Relaxed surfaces of Ba2YAlTe5 (Cmc21)

Miller indices refer to the conventional cell with roughly a = 4.5 Å, b = 20.1 Å, c = 14.2 Å. A slab's termination, or an adsorbate's site, needn't be the most stable one. Unless it was free, the lattice is the bulk crystal's, which may come from another functional.

A (010) slab (4 Al, 8 Ba, 20 Te and 4 Y atoms), relaxed in r2SCAN:
36
Lattice="4.4899 0 0 0 14.3404 0 0 0 36.1521" pbc="T T F"
Te 0 1.2 7.918
Te 2.245 4.958 8.941
Al 0 3.392 9.14
Ba 2.245 0.185 10.313
Ba 2.245 9.203 10.839
Te 0 11.751 10.85
Te 0 2.722 11.807
Y 2.245 4.848 12.069
Te 0 6.966 12.076
Y 0 12.103 13.867
Te 2.245 14.127 13.91
Te 2.245 9.896 14.294
Te 2.245 4.677 15.096
Ba 0 2.067 15.459
Ba 0 7.209 15.645
Al 2.245 10.679 16.852
Te 0 12.181 17.104
Te 2.245 1.274 18.043
Te 2.245 8.444 18.109
Te 0 5.011 19.048
Al 2.245 3.509 19.3
Ba 0 0.039 20.507
Ba 0 9.238 20.694
Te 2.245 11.847 21.056
Te 2.245 2.726 21.858
Te 2.245 6.957 22.242
Y 0 4.933 22.285
Y 2.245 12.018 24.083
Te 0 14.136 24.076
Te 0 9.892 24.345
Ba 2.245 2.033 25.314
Te 0 4.58 25.303
Ba 2.245 7.356 25.839
Al 0 10.562 27.012
Te 2.245 12.128 27.211
Te 0 8.37 28.234

A (010) slab (4 Al, 8 Ba, 20 Te and 4 Y atoms), relaxed in r2SCAN:
36
Lattice="4.4899 0 0 0 14.3404 0 0 0 34.2668" pbc="T T F"
Te 2.245 14.092 7.842
Te 2.245 9.923 8.204
Y 0 12.166 8.291
Te 2.245 4.681 8.898
Ba 0 2.218 9.436
Ba 0 6.996 9.691
Al 2.245 10.538 10.792
Te 0 12.053 11.292
Te 2.245 1.209 12.013
Te 2.245 8.358 12.107
Te 0 4.947 12.952
Al 2.245 3.449 13.261
Ba 0 0.102 14.539
Ba 0 9.271 14.641
Te 2.245 11.869 15.098
Te 2.245 2.751 15.847
Y 0 4.954 16.178
Te 2.245 7.009 16.168
Y 2.245 12.124 18.088
Te 0 14.179 18.099
Te 0 9.921 18.42
Te 0 4.699 19.169
Ba 2.245 2.101 19.626
Ba 2.245 7.273 19.728
Al 0 10.619 21.006
Te 2.245 12.117 21.315
Te 0 1.188 22.16
Te 0 8.379 22.254
Te 2.245 4.883 22.975
Al 0 3.368 23.474
Ba 2.245 14.166 24.576
Ba 2.245 9.388 24.831
Te 0 11.851 25.368
Y 2.245 4.996 25.976
Te 0 2.753 26.063
Te 0 6.922 26.425

A (061) slab (8 Al, 16 Ba, 40 Te and 8 Y atoms), relaxed in r2SCAN with the first 31 atoms held:
72
Lattice="4.4899 0 0 2.2449 44.2087 0 0 0 27.9666" pbc="T T F"
Te 4.49 33.809 11.421
Al 2.245 0.79 11.72
Te 4.49 2.328 11.719
Y 4.49 24.391 11.695
Te 2.245 5.881 11.816
Te 4.49 9.725 11.841
Te 2.245 22.169 11.886
Y 2.245 31.803 11.881
Te 2.245 16.891 12.339
Ba 2.245 36.352 12.44
Al 2.245 8.35 12.529
Ba 4.49 14.252 12.458
Te 4.49 29.731 12.706
Te 4.49 43.111 13.464
Ba 4.49 5.296 14.503
Te 2.245 12.435 14.509
Ba 2.245 27.429 14.625
Te 4.49 19.853 14.722
Te 4.49 24.81 14.665
Y 4.49 10.435 14.996
Al 4.49 31.044 15.022
Te 2.245 32.582 15.02
Te 4.49 36.134 15.118
Te 2.245 39.979 15.142
Te 2.245 8.214 15.187
Y 2.245 17.848 15.183
Te 2.245 2.936 15.64
Ba 2.245 22.397 15.742
Ba 4.49 0.297 15.759
Al 4.49 38.603 15.83
Te 4.49 15.776 16.007
Te 2.245 40.139 7.902
Te 2.245 3.541 7.977
Te 2.245 8.596 8.039
Ba 4.49 33.531 8.142
Te 2.245 36.037 8.303
Te 2.245 20.139 8.359
Ba 4.49 10.976 8.535
Te 4.49 16.699 8.643
Te 4.49 24.039 8.63
Y 4.49 38.296 8.55
Y 4.49 1.722 8.793
Te 2.245 30.858 8.934
Ba 4.49 6.248 9.069
Al 2.245 22.492 9.176
Te 4.49 43.781 9.323
Ba 4.49 28.238 9.476
Al 2.245 15.841 9.781
Te 2.245 13.219 10.01
Ba 4.49 19.444 10.95
Ba 2.245 41.399 11.156
Te 2.245 26.473 11.262
Te 4.49 38.77 11.496
Te 4.49 29.18 16.74
Al 4.49 24.88 17.714
Ba 2.245 35.606 17.784
Ba 2.245 13.67 17.944
Te 4.49 42.547 17.866
Te 4.49 10.817 17.986
Te 2.245 26.325 18.048
Y 2.245 40.648 18.059
Te 2.245 18.581 18.219
Te 4.49 22.488 18.33
Te 4.49 5.801 18.351
Al 4.49 17.041 18.425
Y 2.245 3.516 18.52
Ba 2.245 31.05 18.548
Te 4.49 38.446 18.54
Ba 2.245 8.319 18.622
Te 4.49 33.418 19.045
Te 4.49 1.713 19.184
Te 4.49 15.152 20.11

A (131) slab (6 Al, 12 Ba, 30 Te and 6 Y atoms), relaxed in r2SCAN with the first 22 atoms held:
54
Lattice="12.2042 0 0 2.4777 14.8212 0 0 0 27.9125" pbc="T T F"
Te 1.946 10.236 11.831
Te 5.042 13.211 11.943
Te 8.486 4.332 11.98
Te 6.489 0.371 12.362
Te 11.027 0.593 12.741
Ba 5.179 5.353 12.767
Te 2.825 2.472 13.186
Y 13.183 7.584 13.259
Ba 11.796 12.545 13.605
Te 8.489 11.269 13.793
Al 9.541 8.927 13.901
Ba 5.119 10.351 14.031
Y 3.792 14.731 14.267
Al 4.956 1.396 14.363
Te 11.933 5.122 14.543
Ba 9.378 2.701 14.946
Te 3.47 7.434 14.924
Te 8.008 7.055 15.146
Te 11.673 9.29 15.454
Te 6.009 3.386 15.602
Te 2.564 12.265 15.565
Te 6.489 14.246 15.985
Te 13.214 9.388 7.958
Te 1.284 1.444 9.029
Te 5.298 3.065 9.323
Y 3.076 8.389 9.835
Ba 14.395 13.461 10.001
Te 11.038 12.402 10.093
Al 12.06 10.018 10.185
Ba 8.01 10.939 10.547
Y 3.587 1 10.724
Te 5.806 8.457 10.918
Te 2.142 5.923 10.986
Al 6.993 2.557 11.062
Ba 11.9 3.567 11.258
Te 10.444 8.168 11.454
Ba 2.624 4.413 16.335
Te 10.943 14.492 16.5
Te 0.347 1.628 16.579
Y 10.693 6.456 17.065
Al 7.45 8.401 17.325
Ba 9.496 11.476 17.434
Te 5.821 10.286 17.488
Ba 2.295 9.336 17.721
Y 13.585 13.72 17.826
Al 2.458 0.639 17.942
Te 9.433 3.959 18.267
Ba 6.794 1.87 18.457
Te 13.163 6.255 18.711
Te 9.255 8.295 19.041
Te 3.596 2.638 19.184
Te 12.368 11.517 19.268
Ba 12.398 3.066 19.741
Te 3.636 14.207 19.79

A (112) slab (6 Al, 12 Ba, 30 Te and 6 Y atoms), relaxed in r2SCAN with the first 22 atoms held:
54
Lattice="10.4223 0 0 1.9342 16.809 0 0 0 26.7964" pbc="T T F"
Ba 1.526 1.789 11.289
Ba 7.032 4.075 11.415
Te 5.242 0.793 11.641
Al 9.672 16.681 11.722
Te 3.457 15.185 11.895
Al 11.173 7.992 12.187
Ba 2.423 11.922 12.327
Y 6.375 14.613 12.3
Te 9.533 14.22 12.876
Te 3.246 8.34 13.044
Te 8.97 1.64 13.122
Te 9.94 10.044 13.122
Te 5.904 11.713 13.1
Te 10.344 5.611 13.211
Y 3.08 5.277 13.824
Ba 6.962 8.48 14.091
Te 5.998 5.177 14.517
Te 2.584 2.38 14.618
Ba 2.494 16.311 15.03
Ba 6.065 1.787 15.156
Te 6.209 15.315 15.381
Al 8.705 14.393 15.463
Te 6.236 2.625 7.547
Te 2.483 0.578 8.059
Al 8.448 2.038 8.544
Ba 3.442 14.3 8.627
Y 5.232 0.063 8.713
Al 1.765 10.105 9.102
Te 4.261 10.403 9.119
Te 10.896 12.232 9.164
Te 10.429 16.286 9.219
Te 9.939 3.815 9.379
Te 6.81 13.913 9.392
Te 0.931 7.708 9.531
Y 4.105 7.501 10.308
Ba 7.92 10.792 10.308
Te 6.993 7.523 10.701
Te 3.578 4.659 10.912
Te 2.618 12.762 15.831
Al 10.21 5.72 15.962
Ba 1.574 9.336 16.044
Y 5.605 12.138 15.986
Te 2.356 5.955 16.815
Te 8.989 7.795 16.909
Te 9.832 16.302 16.9
Te 9.349 3.512 17.024
Te 5.035 9.43 16.986
Te 8.559 12.313 17.024
Y 1.899 2.916 17.417
Ba 6.106 5.982 17.694
Te 4.78 2.798 18.439
Ba 11.561 14.039 18.443
Te 3.301 16.775 18.475
Ba 6.621 16.337 18.595
